Relaxed point defects in CuTe2Br (P21/c)

Each is one defect in a periodic cell, named by the atoms that it adds and removes. Nearby atoms may have rearranged, and its site needn't be the most stable one. Unless it was free, the lattice is the bulk crystal's, which may come from another functional.

One interstitial H atom (Br12Cu12HTe24, charge +1), loosely relaxed in r2SCAN+rVV10:
49
Lattice="-8.3457 -5.0248 -0.0172 -2.7993 0 -11.0062 8.3457 -10.0496 0.0172" pbc="T T T"
Br -4.093 -10.444 -9.761
Br 4.189 -10.521 -9.72
Br -4.139 -5.513 -9.743
Te 1.332 -8.551 -9.481
Te -7.037 -8.503 -9.497
Te -1.21 -7.48 -9.467
Te -6.99 -3.527 -9.469
Te -1.259 -2.514 -9.487
Te -1.202 -12.609 -9.446
Cu -2.614 -14.325 -8.266
Cu -5.635 -6.787 -8.282
Cu -2.616 -4.267 -8.275
Cu 2.722 -11.824 -8.229
Cu -2.56 -9.196 -8.191
Cu 2.658 -6.851 -8.176
Te -1.215 -11.018 -7.069
Te -1.211 -5.987 -7.061
Te 1.35 -4.995 -7.067
Te -1.234 -1 -7.073
Te 1.359 -10.055 -7.049
Te -7.007 -5.055 -7.05
Br -4.128 -8.047 -6.752
Br 4.283 -7.977 -6.772
Br -4.097 -3.016 -6.774
Br -7.029 -6.995 -4.272
Br 1.375 -11.996 -4.247
Br 1.224 -7.086 -4.241
Te 4.22 -10.038 -3.954
Te -1.582 -9.04 -3.961
Te -4.12 -4.956 -3.989
Te -1.566 -14.034 -3.925
Te -4.149 -10.01 -3.948
Te -1.543 -3.987 -3.937
Cu 3.07 -8 -3.071
Cu -0.335 -10.967 -2.936
Cu -5.535 -8.252 -2.779
Cu -0.164 -0.721 -2.771
Cu -0.19 -5.75 -2.721
Cu -5.485 -3.233 -2.745
Te -1.595 -7.477 -1.551
Te -4.149 -6.499 -1.575
Te -1.59 -12.598 -1.49
Te 4.249 -11.543 -1.516
Te 4.218 -6.469 -1.469
Te -1.526 -2.448 -1.53
Br -6.998 -4.491 -1.296
Br 1.354 -4.529 -1.269
Br 1.188 -9.685 -1.159
H 0.104 -10.05 -0.078

One interstitial H atom (Br12Cu12HTe24, charge -1), loosely relaxed in r2SCAN+rVV10:
49
Lattice="-8.3457 -5.0248 -0.0172 -2.7993 0 -11.0062 8.3457 -10.0496 0.0172" pbc="T T T"
Te -1.345 -12.65 -9.9
Br -4.068 -10.515 -9.687
Br 4.127 -10.534 -9.734
Br -4.164 -5.415 -9.703
Te -7.078 -3.479 -9.621
Te -7.063 -8.45 -9.496
Te -1.291 -7.515 -9.468
Te -1.299 -2.49 -9.507
Te 1.269 -8.483 -9.449
H -1.123 -11.387 -8.787
Cu -2.672 -14.164 -8.356
Cu 2.533 -11.763 -8.274
Cu -5.716 -6.676 -8.297
Cu 2.688 -6.735 -8.274
Cu -2.666 -4.178 -8.234
Cu -2.62 -9.2 -8.149
Te -1.258 -5.931 -7.063
Te 1.32 -4.994 -7.063
Te -7.107 -4.918 -7.123
Te -1.319 -0.862 -7.135
Te 1.321 -9.972 -6.98
Br 4.235 -7.971 -6.79
Br -4.209 -7.94 -6.789
Br -4.211 -2.945 -6.802
Te -1.305 -10.758 -6.626
Br -6.976 -7.098 -4.343
Br 1.388 -12.063 -4.233
Br 1.434 -6.961 -4.203
Te -1.5 -14.115 -3.991
Te -4.055 -10.023 -3.981
Te 4.262 -10.001 -3.993
Te -1.462 -9.008 -4.05
Te -4.061 -5.089 -4.012
Te -1.5 -4.13 -3.98
Cu -0.157 -0.864 -2.879
Cu -0.114 -10.765 -2.777
Cu -5.414 -8.28 -2.794
Cu -5.433 -3.322 -2.841
Cu 2.937 -8.271 -2.72
Cu -0.151 -5.852 -2.691
Te -1.466 -12.526 -1.583
Te 4.274 -11.616 -1.603
Te -1.513 -2.532 -1.582
Te -4.054 -6.541 -1.534
Te 4.324 -6.516 -1.526
Te -1.515 -7.585 -1.449
Br -6.932 -4.704 -1.45
Br 1.413 -9.538 -1.291
Br 1.393 -4.491 -1.282

One interstitial H atom (Br12Cu12HTe24, atomic moments summing to 0.7 μB), loosely relaxed in r2SCAN+rVV10:
49
Lattice="-8.3457 -5.0248 -0.0172 -2.7993 0 -11.0062 8.3457 -10.0496 0.0172" pbc="T T T"
Te -1.334 -12.702 -9.852
Br -4.065 -10.526 -9.691
Br 4.125 -10.508 -9.73
Br -4.16 -5.466 -9.731
Te -7.07 -3.518 -9.618
Te -7.054 -8.499 -9.5
Te 1.303 -8.48 -9.464
Te -1.263 -7.508 -9.494
Te -1.279 -2.506 -9.529
H -1.108 -11.52 -8.611
Cu -2.657 -14.22 -8.325
Cu 2.611 -11.823 -8.307
Cu -5.707 -6.716 -8.312
Cu -2.65 -4.203 -8.277
Cu -2.657 -9.163 -8.195
Cu 2.696 -6.744 -8.238
Te -1.26 -5.961 -7.088
Te -7.095 -4.965 -7.133
Te 1.312 -4.996 -7.054
Te -1.305 -0.931 -7.143
Te 1.34 -10.035 -7.023
Br -4.209 -7.953 -6.776
Br 4.29 -7.942 -6.781
Br -4.19 -2.981 -6.815
Te -1.294 -10.672 -6.677
Br -6.99 -7.077 -4.337
Br 1.369 -12.031 -4.23
Br 1.373 -7.005 -4.249
Te -1.514 -14.064 -3.987
Te -4.062 -10.014 -3.962
Te 4.253 -9.973 -3.995
Te -1.491 -8.984 -3.958
Te -4.074 -5.037 -4.009
Te -1.506 -4.09 -3.972
Cu -0.169 -0.812 -2.883
Cu -5.455 -8.266 -2.812
Cu -5.452 -3.279 -2.824
Cu -0.121 -10.756 -2.746
Cu 2.911 -8.229 -2.748
Cu -0.131 -5.825 -2.714
Te -1.48 -12.524 -1.569
Te 4.266 -11.573 -1.603
Te -4.082 -6.528 -1.557
Te -1.523 -2.499 -1.593
Te 4.304 -6.51 -1.517
Te -1.521 -7.509 -1.445
Br -6.94 -4.672 -1.438
Br 1.41 -9.505 -1.288
Br 1.404 -4.52 -1.292
